Relaxed structures from a DFT study of Zr on Ru's site at the top of the slip by [001] on (110) in RuAl (Pm-3m)

They can include metastable forms and reference structures, such as a clean host or a free molecule. Learned potentials proposed many of the starting structures, and made any amorphous part.

A guest at one site (Al60Ru59Zr, net moment 1.6 μB), relaxed in r2SCAN with the slip held:
120
Lattice="0 8.4377 0 -8.9495 0 0 -1.4916 0 21.4073" pbc="T T T"
Al -4.475 0.002 1.012
Al -1.486 0 1.016
Ru -8.947 2.109 1.041
Ru -5.972 2.109 1.036
Ru -2.978 2.109 1.035
Al -7.464 4.221 1.016
Al -4.475 4.217 1.012
Al -1.486 4.219 1.016
Ru -8.95 6.328 1.026
Ru -5.963 6.328 1.03
Ru -2.985 6.328 1.03
Al -7.464 8.436 1.016
Ru -5.969 0 3.11
Ru -2.98 0 3.111
Al -7.468 2.109 3.15
Al -4.475 2.109 3.121
Al -1.483 2.109 3.148
Ru -8.949 4.224 3.123
Ru -5.969 4.219 3.11
Ru -2.98 4.219 3.111
Al -7.459 6.328 3.138
Al -4.475 6.328 3.148
Al -1.491 6.328 3.14
Ru -8.949 8.433 3.123
Al -7.462 0.004 5.226
Al -1.485 0.004 5.226
Ru -5.947 2.109 5.222
Ru -3.005 2.109 5.223
Al -7.462 4.215 5.226
Al -4.476 4.233 5.205
Al -1.485 4.215 5.226
Ru -5.982 6.328 5.242
Ru -2.967 6.328 5.244
Al -4.476 8.424 5.205
Ru -8.951 2.109 5.266
Ru -8.95 6.328 5.25
Al -7.377 2.109 7.282
Al -1.574 2.109 7.284
Ru -5.957 4.222 7.314
Ru -2.991 4.224 7.312
Al -4.478 6.328 7.325
Ru -5.957 8.435 7.314
Ru -2.991 8.433 7.312
Ru -8.949 0.059 7.414
Al -4.475 2.109 7.366
Ru -8.949 4.16 7.414
Al -7.469 6.328 7.373
Al -1.479 6.328 7.374
Al -4.474 0.055 9.285
Al -4.474 4.164 9.285
Al -7.333 4.368 9.311
Al -1.616 4.368 9.311
Al -7.333 8.288 9.311
Al -1.616 8.289 9.311
Ru -6.058 2.109 9.605
Ru -2.894 2.109 9.606
Ru -8.948 6.328 9.601
Ru -5.846 6.328 9.614
Ru -3.104 6.328 9.607
Zr -8.949 2.109 9.679
Ru -4.474 4.232 11.727
Ru -4.474 8.425 11.727
Ru -7.437 0.047 11.762
Ru -1.512 0.048 11.762
Ru -7.437 4.172 11.762
Ru -1.512 4.171 11.762
Al -8.95 6.328 12.047
Al -5.951 2.109 12.063
Al -2.996 2.109 12.064
Al -5.984 6.328 12.06
Al -2.967 6.328 12.056
Al -8.952 2.109 12.298
Ru -4.475 2.109 14.05
Al -8.949 4.231 13.971
Al -5.954 4.231 13.969
Al -2.995 4.23 13.97
Ru -7.465 6.328 14.033
Ru -4.475 6.328 14.021
Ru -1.487 6.328 14.03
Al -8.949 8.426 13.971
Al -5.954 8.426 13.969
Al -2.995 8.426 13.97
Ru -7.414 2.109 14.106
Ru -1.535 2.109 14.109
Ru -1.492 0 16.096
Ru -7.457 4.22 16.098
Ru -4.475 4.221 16.098
Ru -1.492 4.219 16.096
Al -8.952 6.328 16.142
Al -5.962 6.328 16.132
Al -2.986 6.328 16.134
Ru -7.457 8.436 16.098
Ru -4.475 8.436 16.098
Al -8.948 2.109 16.171
Al -5.949 2.109 16.186
Al -3.002 2.109 16.184
Al -5.966 0 18.207
Al -8.95 4.22 18.204
Al -5.966 4.219 18.207
Al -2.982 4.221 18.205
Ru -7.457 6.328 18.237
Ru -4.476 6.328 18.238
Ru -1.493 6.328 18.237
Al -8.95 8.436 18.204
Al -2.982 8.435 18.205
Ru -7.459 2.109 18.258
Ru -4.474 2.109 18.267
Ru -1.492 2.109 18.256
Ru -4.474 0 20.321
Ru -7.459 4.22 20.32
Ru -4.474 4.219 20.321
Ru -1.492 4.222 20.319
Al -8.949 6.328 20.337
Al -5.965 6.328 20.337
Al -2.984 6.328 20.337
Ru -7.459 8.436 20.32
Ru -1.492 8.434 20.319
Al -8.953 2.109 20.35
Al -5.97 2.109 20.355
Al -2.976 2.109 20.354

A guest at one site (Al60Ru59Zr, net moment 3.6 μB), relaxed in r2SCAN with the slip held:
120
Lattice="0 8.4377 0 -8.9495 0 0 -1.4916 0 21.4073" pbc="T T T"
Al -4.477 0 0.921
Al -7.474 0 0.989
Al -1.476 0 0.989
Ru -8.949 2.118 1.036
Ru -5.965 2.11 1.026
Ru -2.983 2.11 1.027
Al -7.464 4.219 1.019
Al -4.475 4.219 1.025
Al -1.486 4.219 1.02
Ru -8.949 6.319 1.036
Ru -5.965 6.328 1.026
Ru -2.983 6.327 1.027
Ru -5.909 0 3.024
Ru -3.042 0 3.023
Ru -8.95 0 3.1
Ru -8.949 4.219 3.143
Ru -5.988 4.219 3.113
Ru -2.96 4.219 3.116
Al -7.455 2.107 3.152
Al -4.475 2.149 3.156
Al -1.494 2.107 3.152
Al -7.455 6.331 3.152
Al -4.475 6.289 3.156
Al -1.494 6.331 3.152
Al -7.3 0 5.009
Al -1.65 0 5.004
Al -4.474 0 5.191
Al -7.458 4.219 5.245
Al -4.476 4.219 5.202
Al -1.49 4.219 5.246
Ru -5.966 2.112 5.267
Ru -2.984 2.112 5.267
Ru -5.966 6.326 5.267
Ru -2.984 6.326 5.267
Ru -8.95 1.997 5.376
Ru -8.95 6.441 5.376
Zr -8.954 0 7.208
Ru -6.05 0 7.332
Ru -2.891 0 7.332
Al -4.476 2.089 7.385
Al -7.342 2.241 7.437
Al -1.608 2.245 7.435
Ru -8.948 4.219 7.356
Ru -5.924 4.219 7.354
Ru -3.027 4.219 7.353
Al -7.342 6.197 7.437
Al -1.608 6.193 7.435
Al -4.476 6.349 7.385
Al -4.473 0 9.279
Al -7.468 4.219 9.349
Al -4.475 4.219 9.33
Al -1.479 4.219 9.347
Al -7.324 0 9.438
Al -1.626 0 9.446
Ru -8.951 2.027 9.556
Ru -5.933 2.126 9.638
Ru -3.016 2.128 9.632
Ru -5.933 6.312 9.638
Ru -3.016 6.31 9.632
Ru -8.951 6.41 9.556
Ru -4.475 0 11.732
Ru -7.486 0 11.826
Ru -1.459 0 11.832
Ru -7.414 4.219 11.79
Ru -4.476 4.219 11.753
Ru -1.536 4.219 11.788
Al -8.948 2.144 12.033
Al -8.948 6.294 12.033
Al -5.96 2.101 12.078
Al -2.991 2.1 12.075
Al -5.96 6.337 12.078
Al -2.991 6.338 12.075
Al -8.947 0 14.012
Al -5.964 0 13.986
Al -2.987 0 13.984
Ru -7.462 2.113 14.03
Ru -4.475 2.108 14.04
Ru -1.488 2.112 14.029
Al -8.948 4.219 13.97
Al -5.96 4.219 13.991
Al -2.99 4.219 13.991
Ru -7.462 6.325 14.03
Ru -4.475 6.33 14.04
Ru -1.488 6.325 14.029
Ru -7.456 0 16.101
Ru -4.474 0 16.094
Ru -1.494 0 16.098
Al -8.95 2.109 16.135
Al -5.97 2.109 16.139
Al -2.979 2.111 16.137
Ru -7.459 4.219 16.097
Ru -4.476 4.219 16.101
Ru -1.488 4.219 16.093
Al -8.95 6.328 16.135
Al -5.97 6.329 16.139
Al -2.979 6.327 16.137
Al -8.954 0 18.191
Al -5.965 0 18.194
Al -2.979 0 18.192
Ru -7.461 2.111 18.239
Ru -4.473 2.111 18.238
Ru -1.491 2.112 18.236
Al -8.95 4.219 18.202
Al -5.967 4.219 18.205
Al -2.981 4.219 18.201
Ru -7.461 6.327 18.239
Ru -4.473 6.326 18.238
Ru -1.491 6.326 18.236
Ru -7.468 0 20.291
Ru -4.465 0 20.293
Ru -1.492 0 20.303
Al -8.955 2.111 20.341
Al -5.966 2.11 20.333
Al -2.978 2.111 20.34
Ru -7.457 4.219 20.317
Ru -4.475 4.219 20.318
Ru -1.492 4.219 20.313
Al -8.955 6.326 20.341
Al -5.966 6.327 20.333
Al -2.978 6.327 20.34

A guest at one site (Al60Ru59Zr, net moment 4.7 μB), relaxed in r2SCAN with the slip held:
120
Lattice="0 8.4377 0 -8.9495 0 0 -1.4916 0 21.4073" pbc="T T T"
Al -7.464 0.003 1.025
Al -1.486 0.001 1.025
Ru -8.951 2.109 0.998
Ru -5.921 2.109 0.957
Ru -3.029 2.109 0.957
Al -7.464 4.216 1.025
Al -4.475 4.245 1.007
Al -1.486 4.217 1.025
Ru -8.947 6.328 1.043
Ru -5.983 6.328 1.013
Ru -2.966 6.328 1.014
Al -4.475 8.411 1.007
Al -7.344 2.109 2.959
Al -1.607 2.109 2.959
Al -4.475 2.109 3.147
Ru -5.956 4.221 3.113
Ru -2.994 4.221 3.113
Al -7.456 6.328 3.148
Al -4.475 6.328 3.087
Al -1.492 6.328 3.147
Ru -5.956 8.436 3.113
Ru -2.994 8.436 3.113
Ru -8.949 0.078 3.209
Ru -8.949 4.141 3.209
Al -4.475 0.079 5.227
Al -4.475 4.14 5.227
Al -7.336 4.393 5.226
Al -1.613 4.393 5.225
Al -7.336 8.264 5.226
Al -1.613 8.264 5.225
Zr -8.951 2.109 5.283
Ru -6.131 2.109 5.266
Ru -2.82 2.109 5.265
Ru -8.949 6.328 5.274
Ru -5.863 6.328 5.269
Ru -3.086 6.328 5.269
Ru -8.949 0.094 7.269
Ru -8.949 4.125 7.269
Al -4.475 2.109 7.373
Ru -5.96 4.22 7.356
Ru -2.989 4.222 7.356
Al -7.465 6.328 7.383
Al -1.485 6.328 7.382
Ru -5.96 8.436 7.356
Ru -2.989 8.434 7.356
Al -4.476 6.328 7.456
Al -7.336 2.109 7.598
Al -1.616 2.109 7.594
Al -7.47 4.221 9.315
Al -4.474 4.247 9.329
Al -1.479 4.221 9.314
Al -7.47 8.435 9.315
Al -4.474 8.41 9.329
Al -1.479 8.436 9.314
Ru -8.953 2.109 9.638
Ru -8.949 6.328 9.637
Ru -6.003 6.328 9.621
Ru -2.946 6.328 9.62
Ru -5.906 2.109 9.671
Ru -3.043 2.109 9.665
Ru -4.476 0.008 11.766
Ru -7.457 4.221 11.761
Ru -4.476 4.21 11.766
Ru -1.489 4.22 11.76
Ru -7.457 8.436 11.761
Ru -1.489 8.437 11.76
Al -8.949 2.109 12.07
Al -5.975 2.109 12.09
Al -2.978 2.109 12.086
Al -8.95 6.328 12.067
Al -5.962 6.328 12.062
Al -2.988 6.328 12.061
Al -5.967 0 13.985
Al -2.982 0 13.982
Ru -7.463 2.109 14.037
Ru -4.475 2.109 14.039
Ru -1.488 2.109 14.034
Al -8.948 4.221 13.98
Al -5.967 4.219 13.985
Al -2.982 4.219 13.982
Ru -7.456 6.328 14.027
Ru -4.475 6.328 14.03
Ru -1.494 6.328 14.025
Al -8.948 8.435 13.98
Ru -4.474 -0.001 16.096
Al -8.954 2.109 16.131
Al -5.969 2.109 16.131
Al -2.977 2.109 16.129
Ru -7.459 4.221 16.096
Ru -4.474 4.22 16.096
Ru -1.491 4.222 16.092
Al -8.951 6.328 16.13
Al -5.966 6.328 16.136
Al -2.982 6.328 16.133
Ru -7.459 8.435 16.096
Ru -1.491 8.435 16.092
Al -5.966 0 18.199
Al -2.977 0 18.2
Ru -7.466 2.109 18.217
Ru -4.468 2.109 18.216
Ru -1.491 2.109 18.225
Al -8.955 4.22 18.201
Al -5.966 4.219 18.199
Al -2.977 4.219 18.2
Ru -7.459 6.328 18.234
Ru -4.474 6.328 18.236
Ru -1.492 6.328 18.229
Al -8.955 8.436 18.201
Al -8.957 2.109 20.316
Al -5.966 2.109 20.267
Al -2.976 2.109 20.314
Ru -7.461 4.221 20.308
Ru -4.472 4.222 20.309
Ru -1.492 4.224 20.317
Al -8.96 6.328 20.336
Al -5.967 6.328 20.336
Al -2.971 6.328 20.338
Ru -7.461 8.436 20.308
Ru -4.472 8.435 20.309
Ru -1.492 8.432 20.317

A guest at one site (Al60Ru59Zr, net moment 4.9 μB), relaxed in r2SCAN with the slip held:
120
Lattice="0 8.4377 0 -8.9495 0 0 -1.4916 0 21.4073" pbc="T T T"
Al -7.341 0 0.823
Al -1.61 0 0.824
Al -4.476 4.219 0.945
Al -4.474 0 1.014
Ru -5.957 2.11 1.027
Ru -2.992 2.111 1.026
Al -7.461 4.219 1.02
Al -1.489 4.219 1.019
Ru -5.957 6.327 1.027
Ru -2.992 6.327 1.026
Ru -8.949 2.019 1.119
Ru -8.949 6.418 1.119
Zr -8.948 0 3.116
Ru -6.125 0 3.122
Ru -2.823 0 3.125
Ru -8.949 4.219 3.128
Ru -5.86 4.219 3.12
Ru -3.09 4.219 3.12
Al -4.475 2.03 3.161
Al -7.337 2.281 3.162
Al -1.613 2.281 3.161
Al -7.337 6.157 3.162
Al -1.613 6.157 3.161
Al -4.475 6.408 3.161
Al -4.474 0 5.238
Ru -8.951 2.031 5.19
Al -7.449 4.219 5.232
Al -1.5 4.219 5.23
Ru -8.951 6.406 5.19
Ru -5.956 2.11 5.284
Ru -2.994 2.111 5.283
Al -4.475 4.219 5.292
Ru -5.956 6.327 5.284
Ru -2.994 6.326 5.283
Al -7.342 0 5.413
Al -1.606 0 5.415
Ru -8.95 4.219 7.326
Ru -8.948 0 7.378
Ru -5.935 0 7.416
Ru -3.014 0 7.416
Al -7.459 2.109 7.383
Al -4.475 2.122 7.407
Al -1.491 2.108 7.383
Ru -5.975 4.219 7.363
Ru -2.974 4.219 7.362
Al -7.459 6.329 7.383
Al -4.475 6.316 7.407
Al -1.491 6.329 7.383
Al -7.462 0 9.337
Al -1.486 0 9.336
Al -7.468 4.219 9.307
Al -4.473 4.219 9.319
Al -1.483 4.219 9.307
Al -4.475 0 9.381
Ru -8.95 2.118 9.615
Ru -5.973 2.117 9.632
Ru -2.977 2.115 9.631
Ru -8.95 6.32 9.615
Ru -5.973 6.321 9.632
Ru -2.977 6.323 9.631
Ru -7.455 4.219 11.747
Ru -1.488 4.219 11.744
Ru -7.46 0 11.764
Ru -4.474 0 11.792
Ru -1.491 0 11.764
Ru -4.479 4.219 11.756
Al -8.949 2.111 12.057
Al -5.967 2.11 12.067
Al -2.983 2.113 12.065
Al -8.949 6.327 12.057
Al -5.967 6.328 12.067
Al -2.983 6.325 12.065
Al -8.953 0 13.965
Al -5.971 0 13.973
Al -2.975 0 13.971
Ru -7.46 2.112 14.028
Ru -4.475 2.111 14.031
Ru -1.49 2.113 14.024
Al -8.948 4.219 13.965
Al -5.967 4.219 13.972
Al -2.983 4.219 13.966
Ru -7.46 6.325 14.028
Ru -4.475 6.326 14.031
Ru -1.49 6.324 14.024
Ru -7.466 0 16.072
Ru -4.469 0 16.071
Ru -1.489 0 16.077
Al -8.955 2.111 16.133
Al -5.967 2.11 16.132
Al -2.977 2.109 16.133
Ru -7.457 4.219 16.086
Ru -4.474 4.219 16.087
Ru -1.492 4.219 16.078
Al -8.955 6.327 16.133
Al -5.967 6.328 16.132
Al -2.977 6.328 16.133
Al -5.966 0 18.125
Al -8.961 0 18.174
Al -2.972 0 18.172
Ru -7.461 2.111 18.23
Ru -4.472 2.111 18.23
Ru -1.492 2.116 18.232
Al -8.96 4.219 18.19
Al -5.966 4.219 18.196
Al -2.972 4.219 18.193
Ru -7.461 6.327 18.23
Ru -4.472 6.326 18.23
Ru -1.492 6.322 18.232
Ru -7.411 0 20.238
Ru -4.522 0 20.237
Ru -1.493 0 20.282
Al -8.957 2.107 20.344
Al -5.966 2.138 20.332
Al -2.975 2.109 20.344
Ru -7.481 4.219 20.293
Ru -4.453 4.219 20.295
Ru -1.49 4.219 20.324
Al -8.957 6.33 20.344
Al -5.966 6.299 20.332
Al -2.975 6.328 20.344

A guest at one site (Al60Ru59Zr, net moment 4.5 μB), relaxed in r2SCAN with the slip held:
120
Lattice="0 8.4377 0 -8.9495 0 0 -1.4916 0 21.4073" pbc="T T T"
Al -4.475 0.073 1.019
Ru -6.118 2.109 1.038
Ru -2.83 2.109 1.038
Al -4.475 4.146 1.019
Al -7.341 4.389 1.016
Al -1.609 4.39 1.016
Ru -8.949 6.328 1.042
Ru -5.867 6.328 1.038
Ru -3.083 6.328 1.037
Al -7.341 8.267 1.016
Al -1.609 8.267 1.016
Zr -8.95 2.109 1.057
Ru -8.949 0.094 3.049
Ru -8.949 4.125 3.049
Ru -5.959 4.221 3.137
Ru -2.99 4.222 3.136
Ru -5.959 8.435 3.137
Ru -2.99 8.434 3.136
Al -4.475 2.109 3.161
Al -7.462 6.328 3.157
Al -4.475 6.328 3.224
Al -1.488 6.328 3.156
Al -7.334 2.109 3.355
Al -1.615 2.109 3.356
Al -7.46 0.004 5.233
Al -1.489 0.005 5.233
Al -7.46 4.215 5.233
Al -1.489 4.214 5.233
Al -4.475 4.252 5.24
Al -4.475 8.405 5.24
Ru -8.949 2.109 5.305
Ru -5.913 2.109 5.35
Ru -3.036 2.109 5.35
Ru -8.95 6.328 5.267
Ru -5.989 6.328 5.292
Ru -2.961 6.328 5.291
Ru -8.949 4.229 7.347
Ru -8.949 8.428 7.347
Al -7.468 2.109 7.408
Al -1.482 2.109 7.409
Ru -5.966 4.221 7.352
Ru -2.982 4.22 7.352
Al -7.463 6.328 7.397
Al -4.475 6.328 7.394
Al -1.487 6.328 7.397
Ru -5.966 8.436 7.352
Ru -2.982 8.437 7.352
Al -4.475 2.109 7.473
Al -7.461 4.221 9.311
Al -4.474 4.221 9.318
Al -1.488 4.221 9.311
Al -7.461 8.435 9.311
Al -4.474 8.435 9.318
Al -1.488 8.436 9.311
Ru -8.948 2.109 9.615
Ru -5.979 2.109 9.627
Ru -2.972 2.109 9.627
Ru -8.951 6.328 9.62
Ru -5.968 6.328 9.62
Ru -2.982 6.328 9.618
Ru -7.458 0 11.748
Ru -7.458 4.219 11.748
Ru -1.491 4.222 11.747
Ru -1.491 8.435 11.747
Ru -4.474 0 11.754
Ru -4.474 4.219 11.754
Al -8.955 2.109 12.047
Al -5.966 2.109 12.055
Al -2.979 2.109 12.053
Al -8.948 6.328 12.054
Al -5.967 6.328 12.056
Al -2.986 6.328 12.054
Al -8.953 -0.001 13.968
Al -5.967 0.001 13.968
Al -2.978 -0.001 13.97
Ru -7.465 2.109 14.006
Ru -4.469 2.109 14.007
Ru -1.49 2.109 14.012
Al -8.953 4.22 13.968
Al -5.967 4.218 13.968
Al -2.978 4.219 13.97
Ru -7.457 6.328 14.019
Ru -4.476 6.328 14.019
Ru -1.492 6.328 14.012
Al -8.957 2.109 16.109
Al -5.967 2.109 16.063
Al -2.976 2.109 16.109
Ru -7.46 4.221 16.081
Ru -4.472 4.222 16.081
Ru -1.491 4.224 16.084
Al -8.959 6.328 16.124
Al -5.967 6.328 16.129
Al -2.975 6.328 16.124
Ru -7.46 8.435 16.081
Ru -4.472 8.435 16.081
Ru -1.491 8.433 16.084
Al -8.955 0.004 18.202
Al -2.976 0.003 18.203
Ru -7.41 2.109 18.162
Ru -4.523 2.109 18.161
Ru -1.492 2.109 18.199
Al -8.955 4.215 18.202
Al -5.966 4.248 18.19
Al -2.976 4.216 18.203
Ru -7.48 6.328 18.214
Ru -4.455 6.328 18.214
Ru -1.492 6.328 18.233
Al -5.966 8.409 18.19
Al -8.839 2.109 20.154
Al -3.093 2.109 20.154
Al -5.965 2.109 20.339
Ru -7.449 4.221 20.307
Ru -4.484 4.221 20.307
Al -8.954 6.328 20.336
Al -5.967 6.328 20.275
Al -2.979 6.328 20.335
Ru -7.449 8.435 20.307
Ru -4.484 8.436 20.307
Ru -1.491 0.079 20.398
Ru -1.491 4.139 20.398
